Relaxed structures from a DFT study of an O vacancy near the interface of Al2O3 on Al0.25Ga0.75N(0001)

They can include metastable forms and reference structures, such as a clean host or a free molecule. Learned potentials proposed many of the starting structures, and made any amorphous part.

A periodic cell (Al71Ga56H4N75O78, charge +2), relaxed in r2SCAN:
284
Lattice="11.4785 0 0 -0.4415 11.47 0 -0.3357 -0.4538 23.5157" pbc="T T T"
N 5.607 3.165 0.015
N 7.872 5.534 0.039
N 3.493 0.918 0.081
N 2.534 4.016 0.094
N 10.943 4.784 0.064
N 4.749 6.324 0.101
N 0.834 10.127 0.147
N 9.117 10.86 0.087
N 0.348 1.694 0.182
N 8.701 2.387 0.162
N 1.739 7.089 0.23
N 3.978 9.331 0.178
N 10.068 7.835 0.252
N 6.928 8.62 0.271
N 6.521 0.162 0.46
Ga 10.473 3.011 0.748
Ga 7.368 3.741 0.708
Ga 4.334 4.492 0.725
Al 8.327 0.658 0.84
Al 5.176 1.481 0.807
Ga 2.159 2.204 0.751
Ga 1.213 5.261 0.779
Ga 9.604 6.012 0.799
Ga 6.551 6.765 0.794
Al 3.498 7.577 0.792
Ga 0.365 8.351 0.846
Ga 2.606 10.634 0.808
Ga 10.903 11.35 0.761
Ga 8.728 9.11 0.871
Al 5.646 9.828 0.94
N 8.268 0.66 2.727
N 5.174 1.414 2.713
N 2.15 2.177 2.707
N 10.514 2.976 2.69
N 7.403 3.733 2.678
N 4.322 4.503 2.683
N 1.238 5.308 2.728
N 9.622 6.019 2.743
N 6.529 6.793 2.729
N 3.404 7.56 2.687
N 2.572 10.669 2.742
N 10.934 11.376 2.711
N 0.399 8.307 2.774
N 8.745 9.092 2.786
N 5.65 9.88 2.794
Al 6.518 0.185 3.345
Ga 0.358 1.698 3.35
Ga 8.739 2.462 3.341
Ga 5.64 3.218 3.334
Ga 2.552 3.989 3.334
Ga 4.752 6.29 3.348
Al 3.444 0.942 3.361
Ga 10.955 4.749 3.377
Ga 7.847 5.506 3.363
Al 1.689 7.045 3.358
Ga 10.08 7.808 3.384
Ga 6.973 8.575 3.407
Ga 3.864 9.347 3.381
Ga 0.803 10.123 3.379
Ga 9.175 10.884 3.406
N 6.531 0.18 5.24
N 3.407 0.9 5.266
N 0.315 1.722 5.306
N 8.786 2.473 5.298
N 5.649 3.226 5.281
N 2.55 3.984 5.284
N 10.934 4.706 5.33
N 7.822 5.545 5.307
N 4.798 6.316 5.3
N 1.671 7.035 5.256
N 10.044 7.837 5.327
N 3.839 9.378 5.315
N 0.827 10.128 5.326
N 9.179 10.834 5.346
N 7.003 8.557 5.352
Ga 8.293 0.679 5.926
Ga 5.185 1.434 5.9
Ga 2.1 2.201 5.945
Al 10.506 2.959 5.943
Ga 7.425 3.734 5.918
Ga 4.32 4.511 5.898
Ga 1.227 5.259 5.949
Ga 9.617 6.026 5.924
Al 6.536 6.802 5.907
Ga 3.427 7.572 5.927
Ga 0.357 8.325 5.934
Al 8.746 9.081 5.936
Ga 5.641 9.864 5.913
Al 2.551 10.631 5.927
Ga -0.083 -0.083 5.961
N 5.171 1.448 7.849
N 4.269 4.496 7.838
N 6.538 6.798 7.794
N 8.765 9.092 7.829
N 2.571 10.603 7.825
N -0.051 -0.052 7.917
N 8.293 0.703 7.881
N 2.064 2.237 7.928
N 10.502 2.908 7.856
N 7.449 3.699 7.87
N 1.253 5.227 7.926
N 9.631 6.012 7.866
N 3.428 7.611 7.876
N 0.357 8.311 7.887
N 5.589 9.866 7.863
Ga 5.635 3.241 8.436
Ga 4.761 6.298 8.42
Ga 6.972 8.607 8.43
Ga 6.509 0.187 8.49
Ga 3.405 0.922 8.491
Al 0.334 1.691 8.53
Al 8.756 2.444 8.462
Al 2.571 3.983 8.493
Ga 10.918 4.72 8.516
Ga 7.855 5.523 8.465
Ga 1.677 7.044 8.528
Ga 10.07 7.79 8.515
Al 3.855 9.366 8.47
Ga 0.812 10.091 8.533
Ga 9.199 10.882 8.497
N 4.769 6.279 10.339
N 8.782 2.455 10.35
N 5.612 3.282 10.377
N 2.641 4 10.422
N 7.835 5.536 10.418
N 6.951 8.677 10.365
N 3.848 9.391 10.371
N 9.215 10.881 10.446
N 6.463 0.189 10.454
N 3.382 0.889 10.465
N 0.309 1.685 10.485
N 10.881 4.694 10.498
N 1.681 7.016 10.516
N 10.073 7.758 10.469
N 0.852 10.046 10.502
Ga 7.421 3.717 10.9
Ga 6.512 6.849 10.939
Al 5.604 9.88 10.949
Ga 5.142 1.514 10.999
Ga 2.097 2.224 11.014
Al 10.46 2.926 11.04
Al 4.386 4.57 11.001
Ga 1.217 5.2 10.972
Ga 3.486 7.573 11.001
Ga 8.75 9.102 10.991
Ga 8.277 0.673 11.066
Al 2.557 10.6 11.093
Ga -0.057 -0.175 11.157
Ga 9.552 6.012 11.194
Ga 0.344 8.263 11.164
H 8.273 0.672 12.602
O 7.385 3.424 12.748
O 6.589 7.263 12.723
O 5.361 9.806 12.684
O 4.787 2.049 12.821
O 4.719 4.765 12.768
O 1.05 5.006 12.845
O 3.79 7.372 12.824
O 9.046 8.961 12.824
O 10.433 2.965 12.879
O 2.608 10.812 12.896
O 1.915 2.417 12.96
O -0.238 10.769 12.978
O 9.068 6.134 13.058
O 0.237 7.93 13.101
Al 0.569 3.431 13.648
Al 5.735 3.42 13.584
Al 8.125 7.646 13.559
Al 5.296 8.189 13.661
Al 4.212 10.661 13.736
Al 8.792 2.9 13.758
Al 3.379 2.182 13.924
Al 3.906 5.953 13.911
Al 0.845 6.436 13.887
Al 10.561 9.269 13.898
Al 1.593 -0.248 14.17
O 8.71 1.319 14.621
O 5.554 0.36 14.714
O 6.882 8.523 14.748
O 4.149 3.561 14.826
O 4.171 9.229 14.751
Al 9.327 5.788 14.859
O 2.344 6.138 14.881
O 3.075 0.776 14.981
O 0.427 0.922 14.974
O -0.331 5.763 14.969
O 5.064 6.733 14.958
O 6.708 2.902 15.051
O 9.098 4.009 15.066
O 9.386 7.676 15.084
O 9.463 10.216 15.071
Al 10.174 0.457 15.214
O 0.71 9.78 15.18
Al 7.059 1.039 15.373
O 0.766 3.459 15.41
O 7.49 5.833 15.592
Al 8.008 9.469 15.779
Al 6.437 7.222 16.057
Al 4.516 0.768 16.211
Al 7.512 4.105 16.156
Al 3.87 8.929 16.389
O 7.258 10.94 16.352
Al 0.524 1.957 16.522
Al -0.187 4.772 16.466
Al 4.389 3.831 16.557
Al 2.226 6.306 16.704
O 2.305 8.109 16.726
O 10.335 1.192 16.785
Al 0.837 9.223 16.828
O 9.681 5.704 16.942
O 6.155 1.263 16.956
Al 9.449 7.503 17.018
O 7.798 8.184 17.042
O 3.878 10.617 17.047
O 3.847 2.24 17.111
O 5.96 4.344 17.227
O 3.345 5.06 17.332
O 5.068 7.89 17.282
O 10.662 8.796 17.355
O -0.261 3.339 17.556
O 0.724 5.907 17.586
O 8.451 3.589 17.662
Al 7.149 0.18 17.875
O 1.503 1.369 18.01
Al 9.595 2.27 17.953
O 1.636 9.911 18.37
O 8.478 0.969 18.633
Al 8.983 5.116 18.555
Al 3.234 2.201 18.754
Al 3.912 10.661 18.802
O 9.538 7.115 18.916
Al 4.451 7.442 18.878
Al 5.982 4.434 19.019
Al 1.489 -0.03 19.145
O 2.711 6.868 19.089
O 5.635 11.027 19.142
O 2.132 3.58 19.22
Al 3.14 5.105 19.238
Al 10.235 9.093 19.17
O -0.595 10.829 19.206
Al 0.274 3.267 19.312
O 4.905 5.824 19.41
Al -0.343 6.416 19.38
O 3.373 0.521 19.465
O 10.559 1.954 19.474
O 10.525 4.7 19.472
Al 1.99 8.462 19.494
O 3.824 9.021 19.468
Al 9.835 0.277 19.582
O 4.843 3.119 19.556
O 7.546 5.062 19.624
O 0.283 8.052 19.597
O 8.745 9.975 19.769
Al 6.3 -0.244 20.858
O 1.593 -0.238 21.095
O 3.082 5.045 21.129
O 0.539 3.493 21.176
O 9.251 0.553 21.296
O 6.598 1.503 21.281
O 10.774 6.191 21.315
O 2.042 8.759 21.303
O 3.407 2.22 21.448
O 4.971 7.626 21.399
Al 5.2 2.788 21.478
O 8.84 3.687 21.466
O 5.85 4.536 21.475
Al 7.589 5.084 21.544
O 7.949 7.015 21.518
O 10.275 9.085 21.503
O 6.853 9.88 21.523
O 4.197 10.76 21.463
Al 8.7 10.264 21.63
Al 3.169 0.451 21.677
Al 2.225 3.578 21.734
Al 10.552 4.403 21.654
Al 4.569 5.803 21.739
Al 8.333 1.973 21.821
Al 3.731 8.996 21.812
Al 0.545 9.664 21.813
Al 9.695 7.411 21.934
Al 6.627 8.15 21.953
H 0.009 1.24 22.675
H 1.343 6.643 22.726
H 6.121 -0.408 22.976

A periodic cell (Al71Ga56H4N75O78), relaxed in r2SCAN:
284
Lattice="11.4785 0 0 -0.4415 11.47 0 -0.3357 -0.4538 23.5157" pbc="T T T"
N 3.475 0.919 0.018
N 5.58 3.2 0.04
N 8.711 2.423 0.139
N 2.522 4.022 0.092
N 10.92 4.819 0.082
N 3.973 9.333 0.148
N 0.789 10.11 0.057
N 0.342 1.707 0.184
N 7.833 5.511 0.248
N 4.732 6.308 0.164
N 6.529 0.184 0.31
N 1.728 7.096 0.258
N 10.028 7.855 0.332
N 6.939 8.605 0.313
N 9.098 10.932 0.293
Al 5.161 1.477 0.717
Ga 2.171 2.201 0.711
Ga 10.467 3.026 0.74
Ga 4.313 4.486 0.746
Ga 2.588 10.616 0.699
Ga 7.326 3.69 0.757
Ga 1.211 5.27 0.774
Al 3.491 7.606 0.786
Ga 0.36 8.373 0.842
Ga 10.947 11.358 0.784
Al 8.277 0.729 0.864
Ga 9.608 6.027 0.876
Ga 6.494 6.784 0.879
Ga 8.698 9.129 0.947
Al 5.63 9.866 0.857
N 8.236 0.692 2.748
N 5.165 1.407 2.667
N 2.144 2.182 2.689
N 10.506 2.983 2.696
N 7.39 3.726 2.725
N 4.308 4.506 2.714
N 1.23 5.313 2.736
N 3.395 7.571 2.696
N 5.646 9.909 2.747
N 2.552 10.673 2.686
N 10.939 11.384 2.734
N 9.615 6.027 2.805
N 6.508 6.808 2.797
N 0.388 8.316 2.784
N 8.729 9.106 2.849
Al 6.494 0.198 3.336
Al 3.435 0.935 3.315
Ga 0.36 1.708 3.343
Ga 5.617 3.201 3.33
Ga 2.54 3.986 3.33
Ga 3.856 9.372 3.337
Ga 8.735 2.475 3.365
Ga 10.956 4.749 3.391
Ga 7.829 5.507 3.384
Ga 4.724 6.294 3.365
Al 1.682 7.054 3.354
Ga 10.076 7.823 3.409
Ga 6.942 8.605 3.418
Ga 0.81 10.13 3.374
Ga 9.164 10.912 3.403
N 6.52 0.184 5.238
N 3.401 0.897 5.24
N 0.31 1.725 5.305
N 8.785 2.477 5.319
N 5.638 3.217 5.285
N 2.541 3.98 5.287
N 10.93 4.705 5.346
N 7.811 5.545 5.329
N 4.786 6.317 5.318
N 1.665 7.038 5.258
N 3.835 9.388 5.291
N 0.825 10.131 5.328
N 10.037 7.842 5.35
N 6.987 8.57 5.365
N 9.172 10.846 5.352
Ga 8.282 0.682 5.933
Ga 5.17 1.429 5.9
Ga 2.097 2.192 5.936
Ga 7.412 3.731 5.922
Ga 4.313 4.508 5.894
Ga 1.226 5.258 5.949
Ga 9.61 6.025 5.929
Al 6.526 6.811 5.912
Ga 3.423 7.586 5.917
Ga 0.354 8.332 5.934
Al 8.734 9.092 5.938
Ga 5.627 9.874 5.913
Al 2.549 10.634 5.917
Ga -0.086 -0.079 5.959
Al 10.507 2.957 5.952
N 4.272 4.49 7.833
N 6.535 6.805 7.799
N 8.756 9.097 7.832
N 2.569 10.602 7.819
N -0.053 -0.054 7.918
N 8.287 0.702 7.889
N 5.161 1.439 7.852
N 2.06 2.223 7.917
N 10.503 2.899 7.861
N 7.442 3.693 7.873
N 1.257 5.221 7.924
N 9.624 6.006 7.868
N 3.434 7.621 7.868
N 0.355 8.313 7.883
N 5.585 9.873 7.86
Ga 5.631 3.229 8.439
Ga 4.76 6.295 8.413
Ga 6.963 8.617 8.442
Ga 6.504 0.185 8.504
Ga 3.396 0.915 8.509
Al 0.335 1.684 8.545
Al 8.754 2.443 8.468
Al 2.575 3.962 8.479
Ga 10.914 4.713 8.51
Ga 7.843 5.519 8.466
Ga 1.683 7.048 8.507
Ga 10.063 7.79 8.504
Al 3.858 9.375 8.471
Ga 0.813 10.092 8.539
Ga 9.2 10.883 8.504
N 4.772 6.267 10.333
N 8.785 2.457 10.35
N 5.611 3.257 10.375
N 2.66 3.965 10.388
N 7.819 5.527 10.412
N 10.069 7.75 10.449
N 6.942 8.692 10.376
N 3.862 9.405 10.367
N 9.223 10.879 10.45
N 6.468 0.19 10.465
N 3.37 0.875 10.48
N 0.307 1.673 10.496
N 10.886 4.684 10.484
N 1.701 7.017 10.478
N 0.856 10.036 10.505
Ga 7.414 3.707 10.916
Ga 1.246 5.188 10.894
Ga 5.131 1.494 11.021
Al 4.39 4.548 10.982
Ga 6.51 6.855 10.951
Ga 3.501 7.589 10.971
Ga 8.755 9.101 10.994
Al 5.598 9.896 11.005
Ga 8.285 0.676 11.068
Ga 2.088 2.215 11.068
Al 10.463 2.918 11.059
Ga 0.347 8.245 11.142
Al 2.561 10.584 11.12
Ga -0.052 -0.193 11.195
Ga 9.549 5.997 11.166
H 8.308 0.682 12.602
O 7.352 3.361 12.746
O 4.75 4.739 12.743
O 1.205 4.972 12.725
O 6.616 7.329 12.716
O 5.331 9.885 12.747
O 4.755 1.978 12.838
O 3.882 7.47 12.774
O 9.089 8.953 12.813
O 10.413 2.96 12.885
O 2.603 10.744 12.915
O 1.873 2.384 12.994
O 9.017 6.084 12.999
O 0.255 7.855 13.036
O -0.233 10.722 13.003
Al 8.182 7.631 13.532
Al 5.699 3.35 13.613
Al 0.526 3.554 13.678
Al 5.337 8.272 13.7
Al 8.754 2.819 13.771
Al 4.002 6.018 13.783
Al 0.861 6.36 13.785
Al 4.163 10.69 13.882
Al 3.334 2.093 13.966
Al 10.594 9.17 13.951
Al 1.155 11.125 14.202
O 8.707 1.238 14.629
O -0.347 5.314 14.571
O 2.433 6.165 14.659
O 7.002 8.538 14.738
O 5.564 0.363 14.841
O 4.131 3.476 14.804
Al 9.35 5.67 14.783
O 5.132 6.741 14.888
O 9.657 7.591 14.946
O 4.298 9.262 14.93
O 3.128 0.62 14.991
O 6.726 2.861 15.049
O 0.468 0.767 15.118
O 9.051 3.911 15.089
O 0.784 9.604 15.108
O 9.496 10.182 15.126
Al 10.186 0.436 15.291
O 0.88 3.346 15.417
Al 7.064 1.049 15.455
O 7.552 5.812 15.484
Al 8.016 9.537 15.838
Al 6.548 7.19 15.955
Al 7.483 4.109 16.165
Al -0.089 4.756 16.32
Al 4.546 0.703 16.39
Al 2.389 6.369 16.429
O 7.284 10.987 16.442
Al 4.265 3.81 16.529
Al 0.552 1.942 16.577
Al 4.141 8.962 16.65
O 10.299 1.342 16.785
O 9.772 5.718 16.773
O 0.747 6.192 16.82
Al 9.727 7.509 16.835
O 2.585 8.094 16.797
Al 1.046 9.112 16.774
O 8.051 8.149 16.946
O 6.171 1.322 17.058
O 3.791 2.22 17.121
O 5.859 4.331 17.084
O 5.428 7.827 17.244
O 3.257 5.092 17.288
O 10.844 8.815 17.277
O 4.024 10.615 17.346
O -0.21 3.457 17.564
O 8.434 3.769 17.745
Al 7.173 0.267 17.976
O 1.496 1.371 18.041
Al 9.593 2.442 17.976
O 1.57 9.833 18.341
Al 9.021 5.409 18.454
O 8.49 1.14 18.645
Al 3.218 2.231 18.799
O 9.753 7.172 18.829
Al 5.831 4.559 18.86
O 7.229 5.75 18.923
Al 5.942 7.251 18.912
Al 10.269 9.23 18.95
Al 1.523 -0.082 19.108
O 2.111 3.637 19.233
Al 2.962 5.286 19.235
O 5.94 10.718 19.162
O -0.65 10.953 19.164
Al 0.262 3.414 19.338
O 4.704 5.951 19.297
O 1.676 6.584 19.349
O 8.654 10.002 19.25
Al 4.13 10.582 19.287
O 3.395 0.537 19.47
O 10.534 2.109 19.51
O 4.808 3.216 19.492
O 10.566 4.889 19.504
Al 1.977 8.401 19.54
Al 9.826 0.408 19.561
O 3.72 8.846 19.55
Al 7.049 9.401 19.646
Al -0.18 6.618 19.686
O 0.12 8.472 19.944
O 1.582 -0.338 21.02
O 6.691 1.972 21.195
O 0.53 3.598 21.208
O 3.094 5.071 21.16
O 9.257 0.532 21.287
Al 5.226 2.864 21.345
O 4.036 10.658 21.278
O 3.408 2.243 21.408
O 8.829 3.852 21.446
O 5.896 4.689 21.401
O 2.011 8.565 21.398
O 10.803 6.331 21.452
O 7.217 9.566 21.456
Al 3.18 0.411 21.557
O 7.968 6.8 21.617
O 4.98 7.561 21.57
O 10 9.19 21.625
Al 0.472 9.516 21.624
Al 2.24 3.6 21.715
Al 10.55 4.516 21.656
Al 3.716 8.937 21.666
Al 8.296 2.036 21.754
Al 4.539 5.834 21.79
Al 7.562 5.043 21.914
Al 9.614 7.475 22.02
Al 6.651 7.997 21.99
Al 8.706 10.377 21.974
H 0.004 1.229 22.677
H 6.173 -0.289 22.798
H 1.357 6.688 22.753

A periodic cell (Al71Ga56H4N75O78, charge +1, net moment 1 μB), relaxed in r2SCAN:
284
Lattice="11.4785 0 0 -0.4415 11.47 0 -0.3357 -0.4538 23.5157" pbc="T T T"
N 3.489 0.89 0.003
N 5.575 3.19 0.023
N 0.794 10.085 0.041
N 8.716 2.4 0.132
N 2.527 4.01 0.108
N 10.941 4.795 0.106
N 7.843 5.514 0.052
N 4.726 6.326 0.146
N 0.349 1.685 0.178
N 3.973 9.326 0.217
N 6.526 0.168 0.308
N 1.734 7.083 0.263
N 10.026 7.844 0.307
N 6.925 8.607 0.335
N 9.084 10.908 0.28
Al 5.166 1.472 0.725
Ga 2.176 2.184 0.714
Ga 10.468 3.006 0.743
Ga 7.349 3.724 0.68
Ga 4.318 4.483 0.743
Ga 2.563 10.623 0.74
Ga 1.214 5.256 0.8
Ga 9.573 6 0.816
Ga 6.529 6.732 0.834
Al 3.485 7.58 0.827
Ga 0.351 8.348 0.841
Ga 10.941 11.341 0.775
Al 8.277 0.722 0.869
Al 5.642 9.866 0.91
Ga 8.708 9.108 0.953
N 8.235 0.683 2.747
N 5.166 1.402 2.665
N 2.148 2.172 2.687
N 10.508 2.971 2.694
N 7.394 3.732 2.675
N 4.311 4.504 2.703
N 1.233 5.307 2.749
N 3.395 7.564 2.715
N 2.547 10.668 2.701
N 10.936 11.373 2.722
N 9.606 6.017 2.763
N 6.514 6.794 2.761
N 0.387 8.307 2.78
N 8.73 9.097 2.847
N 5.646 9.905 2.775
Al 3.437 0.934 3.329
Ga 0.359 1.699 3.344
Ga 5.631 3.204 3.314
Ga 2.544 3.979 3.334
Al 6.497 0.198 3.353
Ga 8.729 2.477 3.351
Ga 10.946 4.746 3.38
Ga 7.832 5.498 3.374
Ga 4.737 6.287 3.366
Al 1.679 7.047 3.369
Ga 10.072 7.804 3.401
Ga 6.946 8.586 3.419
Ga 3.853 9.366 3.36
Ga 0.799 10.119 3.384
Ga 9.162 10.905 3.407
N 6.519 0.186 5.247
N 3.402 0.897 5.245
N 0.309 1.722 5.303
N 8.78 2.478 5.308
N 5.641 3.219 5.271
N 2.542 3.979 5.287
N 10.926 4.706 5.337
N 7.81 5.545 5.319
N 4.789 6.317 5.315
N 1.663 7.038 5.267
N 10.035 7.838 5.343
N 3.833 9.388 5.303
N 0.822 10.129 5.332
N 6.986 8.564 5.363
N 9.17 10.844 5.351
Ga 8.283 0.686 5.934
Ga 5.17 1.435 5.903
Ga 2.095 2.193 5.94
Al 10.502 2.958 5.946
Ga 7.412 3.733 5.922
Ga 4.316 4.507 5.895
Ga 1.222 5.256 5.948
Ga 9.606 6.024 5.93
Al 6.527 6.807 5.917
Ga 3.423 7.582 5.925
Ga 0.349 8.329 5.94
Al 8.733 9.088 5.937
Ga 5.628 9.873 5.921
Al 2.546 10.635 5.926
Ga 11.389 -0.079 5.963
N 4.271 4.496 7.834
N 6.533 6.807 7.802
N 8.754 9.099 7.832
N 2.567 10.608 7.826
N -0.056 -0.05 7.92
N 8.286 0.708 7.89
N 5.16 1.448 7.854
N 2.059 2.23 7.92
N 10.498 2.904 7.858
N 7.439 3.699 7.874
N 1.253 5.227 7.925
N 9.619 6.012 7.87
N 3.431 7.624 7.874
N 0.35 8.317 7.889
N 5.584 9.876 7.868
Ga 5.629 3.237 8.445
Ga 4.758 6.3 8.419
Ga 6.963 8.618 8.446
Ga 6.502 0.194 8.506
Ga 3.396 0.924 8.511
Al 0.332 1.69 8.542
Al 8.75 2.45 8.469
Al 2.573 3.971 8.481
Ga 10.909 4.719 8.508
Ga 7.841 5.523 8.473
Ga 1.678 7.052 8.513
Ga 10.059 7.794 8.511
Al 3.855 9.379 8.477
Ga 0.809 10.097 8.54
Ga 9.195 10.886 8.505
N 4.768 6.28 10.339
N 8.779 2.467 10.354
N 5.607 3.272 10.384
N 2.655 3.981 10.394
N 7.814 5.535 10.423
N 6.941 8.694 10.382
N 3.856 9.413 10.376
N 6.463 0.205 10.47
N 3.371 0.891 10.484
N 0.306 1.683 10.495
N 10.879 4.696 10.482
N 1.693 7.028 10.49
N 10.063 7.76 10.46
N 0.853 10.047 10.508
N 9.216 10.884 10.452
Ga 7.409 3.715 10.926
Ga 1.236 5.199 10.898
Ga 5.127 1.515 11.034
Al 10.461 2.93 11.048
Al 4.385 4.563 10.99
Ga 6.504 6.862 10.963
Ga 3.495 7.596 10.982
Ga 8.749 9.108 11.004
Al 5.599 9.905 10.992
Ga 8.282 0.685 11.07
Ga 2.088 2.229 11.063
Ga 0.341 8.258 11.148
Al 2.555 10.601 11.117
Ga -0.058 -0.181 11.185
Ga 9.543 6.008 11.174
H 8.315 0.696 12.605
O 1.159 4.987 12.734
O 6.597 7.328 12.736
O 5.348 9.891 12.735
O 7.347 3.37 12.766
O 4.746 4.764 12.753
O 3.869 7.466 12.791
O 9.066 8.96 12.831
O 4.744 2.025 12.86
O 10.416 2.972 12.879
O 2.6 10.79 12.917
O 1.879 2.418 12.991
O 9.01 6.106 13.013
O -0.24 10.729 12.995
O 0.231 7.88 13.059
Al 5.7 3.392 13.629
Al 8.158 7.641 13.556
Al 0.529 3.543 13.667
Al 5.32 8.275 13.696
Al 8.774 2.844 13.753
Al 3.98 6.017 13.815
Al 0.834 6.375 13.789
Al 4.181 10.723 13.827
Al 10.579 9.202 13.938
Al 3.328 2.173 13.99
Al 1.149 11.165 14.19
O 8.688 1.277 14.637
O -0.365 5.38 14.628
O 2.398 6.167 14.676
O 5.541 0.392 14.823
O 4.14 3.56 14.846
Al 9.331 5.698 14.794
O 6.965 8.539 14.771
O 5.09 6.762 14.941
O 4.246 9.295 14.868
O 3.09 0.707 15.012
O 9.573 7.597 15.009
O 0.435 0.807 15.056
O 6.676 2.906 15.104
O 9.037 3.942 15.068
O 0.765 9.661 15.133
O 9.483 10.183 15.128
Al 10.167 0.438 15.261
Al 7.041 1.079 15.442
O 0.856 3.355 15.407
O 7.526 5.836 15.534
Al 8.009 9.526 15.845
Al 6.505 7.21 16.008
Al 7.505 4.125 16.188
Al -0.118 4.732 16.338
Al 4.502 0.755 16.352
Al 2.35 6.342 16.443
O 7.262 10.989 16.409
Al 0.549 1.922 16.551
Al 4.359 3.868 16.587
Al 4.026 9.029 16.552
O 10.312 1.255 16.794
O 9.743 5.691 16.845
O 2.517 8.094 16.76
Al 0.996 9.123 16.779
O 0.75 6.103 16.939
Al 9.646 7.471 16.909
O 7.973 8.165 17.024
O 6.143 1.319 17.055
O 3.813 2.275 17.129
O 5.937 4.429 17.235
O 5.32 7.947 17.245
O 3.299 5.133 17.323
O 10.821 8.761 17.31
O 3.943 10.657 17.299
O -0.225 3.392 17.553
O 8.478 3.688 17.688
Al 7.16 0.259 17.931
O 1.499 1.323 18.004
Al 9.605 2.368 17.953
O 1.573 9.809 18.377
O 8.48 1.081 18.647
Al 9.087 5.236 18.552
Al 3.25 2.239 18.801
O 9.729 7.136 18.892
Al 5.902 4.542 19.047
Al 5.056 7.611 18.958
Al 10.275 9.166 18.99
Al 1.5 -0.087 19.107
O 5.904 10.635 19.072
O 2.093 3.595 19.208
Al 2.933 5.214 19.237
O 8.659 9.946 19.198
Al 4.075 10.591 19.205
O -0.656 10.895 19.195
Al 0.268 3.352 19.333
O 4.691 5.953 19.346
O 3.752 8.746 19.287
O 1.705 6.563 19.375
O 3.396 0.539 19.468
O 10.542 2.049 19.497
O 4.767 3.218 19.519
O 10.642 4.838 19.492
Al 1.947 8.365 19.528
Al 9.832 0.377 19.561
O 7.525 5.18 19.561
Al 7.081 9.45 19.604
Al -0.169 6.56 19.69
O 0.138 8.421 19.976
O 1.583 -0.349 21.013
O 6.689 1.977 21.191
O 0.539 3.525 21.215
O 3.058 5.048 21.16
O 4.001 10.562 21.178
O 9.223 0.483 21.267
O 2.085 8.588 21.343
O 3.395 2.213 21.421
Al 5.21 2.846 21.41
O 5.807 4.662 21.4
O 7.188 9.519 21.382
Al 3.177 0.389 21.542
O 8.911 3.763 21.454
Al 7.583 5.046 21.507
O 10.79 6.275 21.451
O 4.982 7.609 21.464
O 7.956 6.888 21.556
O 9.992 9.18 21.588
Al 0.482 9.508 21.618
Al 2.233 3.567 21.743
Al 10.579 4.452 21.709
Al 8.305 2.023 21.752
Al 4.504 5.822 21.788
Al 3.71 8.953 21.87
Al 9.615 7.456 21.995
Al 8.691 10.346 21.971
Al 6.652 7.987 22.053
H 0.012 1.218 22.671
H 6.188 -0.3 22.798
H 1.365 6.647 22.758
